Relaxed surfaces of ClBrP2Zn4 (I-42m)

Miller indices refer to the conventional cell with roughly a = 5.7 Å, c = 11.0 Å. A slab's termination, or an adsorbate's site, needn't be the most stable one. Unless it was free, the lattice is the bulk crystal's, which may come from another functional.

A (001) slab (6 Br, 6 Cl, 12 P and 24 Zn atoms), relaxed in r2SCAN+rVV10 with the first 20 atoms held:
48
Lattice="8.0606 0 0 0 8.0606 0 0 0 30.2499" pbc="T T F"
Br 0 0 12.407
Cl 4.03 0 12.407
Cl 0 4.03 12.407
Br 4.03 4.03 12.407
Zn 2.078 0 14.066
Zn 5.983 0 14.066
Zn 1.953 4.03 14.066
Zn 6.108 4.03 14.066
P 2.015 2.015 15.125
P 6.045 2.015 15.125
P 2.015 6.045 15.125
P 6.045 6.045 15.125
Zn 0 1.953 16.184
Zn 4.03 2.078 16.184
Zn 4.03 5.983 16.184
Zn 0 6.108 16.184
Cl 0 0 17.843
Br 4.03 0 17.843
Br 0 4.03 17.843
Cl 4.03 4.03 17.843
Br 4.03 0 6.807
Cl 0 0 6.949
Zn 1.974 0 8.224
Zn 6.087 0 8.224
Zn 2.052 4.03 9.142
Zn 6.009 4.03 9.142
P 2.015 1.881 9.648
P 6.045 1.881 9.648
P 2.015 6.179 9.648
P 6.045 6.179 9.648
Zn 4.03 1.892 10.723
Zn 0 1.995 10.716
Zn 0 6.065 10.716
Zn 4.03 6.169 10.723
Zn 1.97 0 19.506
Zn 6.091 0 19.506
Zn 2.061 4.03 19.507
Zn 6 4.03 19.507
P 2.012 2.001 20.581
P 6.049 2.001 20.581
P 2.012 6.059 20.581
P 6.049 6.059 20.581
Zn 0 2.422 21.564
Zn 4.03 2.37 21.569
Zn 0 5.638 21.564
Zn 4.03 5.691 21.569
Cl 0 4.03 23.217
Br 4.03 4.03 23.368

A (211) slab (5 Br, 5 Cl, 10 P and 20 Zn atoms), relaxed in r2SCAN+rVV10 with the first 16 atoms held:
40
Lattice="6.7676 0 0 -0.4329 10.516 0 0 0 27.2899" pbc="T T F"
P 2.951 8.199 11.313
Zn 0.9 9.088 11.749
Br 1.967 4.436 11.933
Zn 6.165 5.065 12.194
P 0.984 0.674 12.554
Zn 5.7 1.61 12.875
Cl 6.335 7.427 13.174
Zn 3.839 7.963 13.397
P 5.351 3.664 13.795
Zn 3.3 4.553 14.231
Br 3.935 10.417 14.415
Zn 1.797 0.53 14.676
P 2.951 6.654 15.036
Zn 0.9 7.591 15.357
Cl 1.967 2.892 15.656
Zn 6.239 3.428 15.878
Br 4.562 3.714 6.768
Zn 2.55 3.526 7.94
Cl 1.966 6.139 8.29
P 1.078 1.997 8.53
Zn 6.105 3.381 8.873
Zn -0.071 6.669 9.203
Br -0.354 9.095 9.253
P 5.324 5.168 10.07
Zn 3.29 6.134 10.409
Zn 4.287 9.73 10.416
Cl 4.5 1.439 10.534
Zn 1.6 1.898 10.736
P 0.393 9.658 16.192
Br 6.452 5.927 16.781
Zn 5.614 0.162 16.892
Zn 3.856 6.705 17.11
P 5.921 2.212 17.801
Cl 3.821 9.025 17.982
Zn 0.959 9.114 18.294
Zn 4.326 3.567 18.418
P 3.759 5.629 19.181
Zn 5.562 6.963 19.615
Zn 1.947 6.744 19.831
P 0.454 8.282 20.348

A (102) slab (6 Br, 6 Cl, 12 P and 24 Zn atoms), relaxed in r2SCAN+rVV10:
48
Lattice="5.6997 0 0 0 15.7535 0 0 0 24.27" pbc="T T F"
P 0.06 7.545 6.694
P 0.03 15.447 6.764
Br 5.662 3.631 7.201
Cl 5.619 11.505 7.326
Zn 4.867 9.361 7.61
Zn 4.703 1.426 7.718
Zn 4.41 6.058 7.7
Zn 4.351 13.969 7.726
Zn 1.444 7.236 8.45
Zn 1.341 15.132 8.586
Cl 2.83 1.672 9.118
Br 2.818 9.532 9.074
P 2.808 5.608 9.219
P 2.753 13.48 9.221
Zn 1.375 3.834 9.346
Zn 1.265 11.752 9.332
Zn 4.254 5.416 10.997
Zn 4.117 13.187 11.046
P 5.634 3.58 11.116
P 5.6 11.437 11.146
Br 5.616 15.377 11.115
Cl 5.579 7.507 11.174
Zn 4.217 1.825 11.424
Zn 4.26 9.616 11.443
Zn 1.367 3.246 12.846
Zn 1.411 11.209 12.827
P 2.75 9.388 13.124
Cl 2.729 13.317 13.096
P 2.784 1.491 13.154
Br 2.766 5.447 13.155
Zn 1.267 7.637 13.225
Zn 1.404 15.409 13.273
Zn 4.225 1.237 14.924
Zn 4.115 9.072 14.938
P 5.603 7.344 15.049
P 5.658 15.216 15.051
Cl 5.68 3.399 15.152
Br 5.668 11.292 15.196
Zn 4.191 5.692 15.684
Zn 4.293 13.589 15.82
Zn 1.501 6.856 16.544
Zn 1.853 3.645 16.553
Zn 1.56 14.766 16.57
Zn 2.017 11.463 16.66
Cl 2.769 9.319 16.944
Br 2.812 1.44 17.07
P 2.88 5.378 17.506
P 2.91 13.279 17.576

A (103) slab (8 Br, 8 Cl, 16 P and 32 Zn atoms), relaxed in r2SCAN+rVV10 with the first 22 atoms held:
64
Lattice="10.5249 0 0 3.0866 10.9736 0 0 0 26.1737" pbc="T T F"
Zn 4.012 0.306 10.899
Zn 5.555 5.793 10.899
Cl 7.16 3.907 11.558
Cl 8.703 9.394 11.558
Zn 9.512 4.68 12.217
Zn 11.056 10.166 12.217
P 10.879 2.861 12.322
P 12.422 8.348 12.322
Zn 2.421 3.806 12.475
Zn 3.964 9.292 12.475
Br 4.073 1.815 13.087
Br 5.617 7.301 13.087
Zn 6.521 2.652 13.699
Zn 8.065 8.139 13.699
P 7.792 0.769 13.851
P 9.336 6.255 13.851
Zn 9.907 1.608 13.957
Zn 11.45 7.095 13.957
Cl 2.53 5.209 14.616
Cl 4.073 10.696 14.616
Zn 3.339 0.495 15.275
Zn 4.882 5.982 15.275
Br 5.675 10.173 6.865
P 8.04 3.52 7.226
P 9.485 9.012 7.233
Zn 7.989 10.663 7.715
Zn 7.041 5.362 7.961
Zn 9.807 3.977 8.505
Zn 11.26 9.52 8.456
Cl 1.17 2.642 8.57
Cl 2.658 8.19 8.566
Zn 6.937 2.417 8.873
Zn 8.461 7.965 8.94
Zn 5.101 9.006 8.93
P 4.891 1.496 9.134
P 6.384 7.078 9.216
Zn 3.452 3.22 9.354
Br 8.671 0.506 9.928
Br 10.229 5.97 9.937
Zn 2.214 6.884 10.604
Zn 0.672 1.3 10.689
P 3.434 4.966 10.778
P 5.005 10.386 10.774
P 6.249 4.16 15.402
P 7.756 9.623 15.397
Zn 8.294 5.145 15.545
Zn 9.801 10.596 15.505
Br 10.012 3.109 16.238
Br 11.494 8.557 16.244
Zn 5.37 2.654 16.837
P 4.829 7.527 16.941
P 3.227 1.963 17.046
Zn 6.917 8.516 17.233
Zn 3.504 9.357 17.202
Zn 1.983 3.828 17.322
Cl 7.052 1.018 17.59
Cl 8.535 6.501 17.614
Zn 9.409 1.175 17.676
Zn 10.825 6.642 17.717
Zn 3.397 6.404 18.218
Zn 2.239 0.436 18.45
P 3.184 10.778 18.92
P 1.603 5.337 18.971
Br 7.041 9.783 19.312

A (103) slab (8 Br, 8 Cl, 16 P and 32 Zn atoms), relaxed in r2SCAN+rVV10:
64
Lattice="5.6997 0 0 0 20.2634 0 0 0 26.1737" pbc="T T F"
Br 0.023 2.762 6.916
P 0.029 6.729 7.152
P 2.961 16.895 7.281
Zn 4.559 4.843 7.741
Zn 1.454 15.444 7.993
Zn 4.792 8.221 8.486
Zn 2.012 18.526 8.481
Cl 2.756 0.41 8.583
Cl 5.59 10.502 8.557
Zn 1.502 6.01 8.68
Zn 1.302 2.61 8.998
Zn 4.194 16.164 9.05
P 2.865 4.302 9.191
P 5.645 14.414 9.265
Zn 4.461 12.467 9.353
Br 2.792 8.233 9.941
Br 5.673 18.359 9.934
Zn 4.099 0.404 10.643
Zn 1.318 10.352 10.664
P 5.654 2.045 10.794
P 2.752 12.119 10.782
Zn 4.265 3.858 10.934
Zn 1.431 13.983 10.993
Cl 2.76 15.968 11.527
Cl 5.592 5.843 11.626
Zn 4.271 7.814 12.243
Zn 1.407 18.01 12.219
P 5.597 9.672 12.311
P 2.788 19.823 12.32
Zn 1.305 1.292 12.447
Zn 4.099 11.394 12.504
Br 2.769 3.448 13.101
Br 5.619 13.544 13.073
Zn 1.25 5.597 13.67
Zn 4.155 15.699 13.726
P 2.748 7.319 13.863
Zn 1.421 9.177 13.93
P 5.637 17.432 13.854
Zn 4.257 19.245 13.955
Cl 2.742 11.148 14.548
Cl 5.61 1.023 14.647
Zn 4.281 3.008 15.181
Zn 1.415 13.133 15.239
P 5.602 4.872 15.392
P 2.804 14.946 15.38
Zn 4.168 6.639 15.51
Zn 1.249 16.587 15.531
Br 5.642 8.758 16.232
Br 2.824 18.896 16.24
Zn 1.611 4.524 16.82
P 2.795 2.577 16.909
P 0.015 12.689 16.983
Zn 1.344 0.827 17.124
Zn 4.152 14.381 17.176
Zn 4.352 10.981 17.494
Cl 2.74 6.489 17.617
Cl 5.606 16.582 17.59
Zn 1.942 8.77 17.688
Zn 4.862 18.728 17.692
Zn 4.304 1.547 18.18
Zn 1.709 12.148 18.433
P 0.112 0.096 18.893
P 2.879 10.262 19.022
Br 2.873 14.23 19.257

A (111) slab (6 Br, 6 Cl, 12 P and 24 Zn atoms), relaxed in r2SCAN+rVV10 with the first 18 atoms held:
48
Lattice="8.0606 0 0 -4.0303 11.5962 0 0 0 25.2771" pbc="T T F"
Zn -1.953 8.64 10.749
Zn 1.953 8.64 10.749
Cl 0 10.195 11.326
Br 4.03 10.195 11.326
Zn 4.03 5.975 11.844
Zn 0 5.931 11.961
P -2.015 6.946 12.27
P 2.015 6.946 12.27
Zn 1.953 2.141 12.639
Zn 6.108 2.141 12.639
Cl 0 3.697 13.215
Br 4.03 3.697 13.215
Zn 0 11.072 13.733
Zn 4.03 11.029 13.85
P 2.015 0.448 14.16
P 6.045 0.448 14.16
Zn -2.078 7.239 14.528
Zn 2.078 7.239 14.528
Br 3.941 0.251 7.419
Cl 0.141 0.139 7.533
Zn -2.015 10.522 7.807
Zn 0.146 7.736 8.33
Zn 3.868 7.877 8.366
P -2.01 8.359 8.428
P 1.966 8.951 8.443
Br 0.022 5.1 8.98
Cl 4.029 5.111 9.119
Zn 2.111 3.818 9.625
Zn 5.968 3.854 9.645
Zn 0.001 0.859 9.768
Zn 4.047 0.825 9.875
P 2.015 1.753 10.386
P 6.062 1.772 10.365
Cl 4.072 8.837 14.803
Br -0.026 8.865 14.929
Zn 1.979 0.955 16.369
Zn 5.963 1.013 16.419
Zn 3.884 5.025 16.463
Zn 0.102 5.277 16.471
P -2.073 6.082 16.511
P 2.067 6.325 16.6
Cl 3.87 2.599 16.739
Br 0.112 2.637 16.859
Zn -2.122 8.318 17.087
P -2.127 10.508 17.796
Zn 0.002 10.849 18.455
Zn 3.812 10.884 18.459
P 5.925 0.361 18.648

A (105) slab (12 Br, 12 Cl, 24 P and 48 Zn atoms), relaxed in r2SCAN+rVV10 with the first 38 atoms held:
96
Lattice="11.3994 0 0 -2.8499 15.2512 0 0 0 26.1307" pbc="T T F"
Cl 2.85 4.601 11.034
Cl 8.55 4.601 11.034
Zn -1.469 9.227 11.044
Zn 4.231 9.227 11.044
Zn 1.381 15.225 11.023
Zn 7.08 15.225 11.023
P 0 10.895 11.542
P 5.7 10.895 11.542
Br 0 1.938 12.049
Br 5.7 1.938 12.049
Zn -1.381 12.645 12.007
Zn 4.319 12.645 12.007
Zn 1.469 6.482 12.091
Zn 7.169 6.482 12.091
P 2.85 8.232 12.557
P 8.55 8.232 12.557
Zn 4.231 3.902 13.076
Zn 9.93 3.902 13.076
Zn 1.381 9.9 13.055
Zn 7.08 9.9 13.055
Cl 0 14.527 13.065
Cl 5.7 14.527 13.065
P 0 5.57 13.573
P 5.7 5.57 13.573
Zn 4.319 7.32 14.039
Zn 10.019 7.32 14.039
Zn 1.469 1.157 14.123
Zn 7.169 1.157 14.123
Br 2.85 11.864 14.081
Br 8.55 11.864 14.081
P 2.85 2.907 14.589
P 8.55 2.907 14.589
Zn 1.381 4.575 15.087
Zn 7.08 4.575 15.087
Cl 0 9.201 15.097
Cl 5.7 9.201 15.097
Zn 1.381 13.828 15.108
Zn 7.08 13.828 15.108
P 8.761 6.382 6.998
Cl -2.717 15.158 6.978
P 3.038 6.327 7.053
Zn 7.221 4.856 7.392
Zn 1.522 4.775 7.496
Br 0.018 12.533 7.906
Br 5.723 12.492 7.95
Zn 10.371 1.458 8.137
Zn 4.294 1.975 8.472
P -0.01 3.509 8.489
Zn 2.11 7.743 8.51
Zn 7.842 7.772 8.485
P 5.789 3.616 8.553
Zn 9.954 5.262 8.592
Zn 4.29 5.351 8.683
Zn -1.467 14.312 8.824
Cl 2.829 9.805 9.068
Cl 8.546 9.828 9.064
Zn 4.538 14.245 9.178
P 8.567 0.943 9.441
P 2.726 0.875 9.55
Br 0.042 7.258 9.897
Br 5.773 7.294 9.893
Zn 1.29 11.924 9.939
Zn 7.048 11.923 9.99
Zn 1.47 2.728 10.088
Zn 7.283 2.71 10.098
P 2.834 13.541 10.515
P 8.561 13.559 10.531
P 0.011 0.245 15.6
P 5.685 0.26 15.616
Zn -1.379 11.074 16.042
Zn 4.433 11.091 16.033
Zn 9.901 1.885 16.142
Zn 4.135 1.871 16.19
Br 2.925 6.511 16.238
Br 8.591 6.541 16.234
P -0.125 12.928 16.58
P 5.717 12.858 16.689
Zn 4.54 14.809 16.954
Cl -0.016 3.99 17.062
Cl 5.691 3.98 17.067
Zn -1.47 14.741 17.306
Zn 1.441 8.447 17.445
Zn 7.102 8.543 17.542
Zn -0.741 6.054 17.616
P 2.937 10.186 17.577
P 8.542 10.292 17.641
Zn 4.993 6.034 17.652
Zn 1.442 11.827 17.659
Zn 7.521 12.342 17.994
Br 2.866 1.268 18.225
Br 8.574 1.31 18.181
Zn -1.327 9.022 18.633
Zn 4.369 8.95 18.741
P 5.911 7.426 19.138
P 0.189 7.469 19.074
Cl 8.681 13.893 19.152
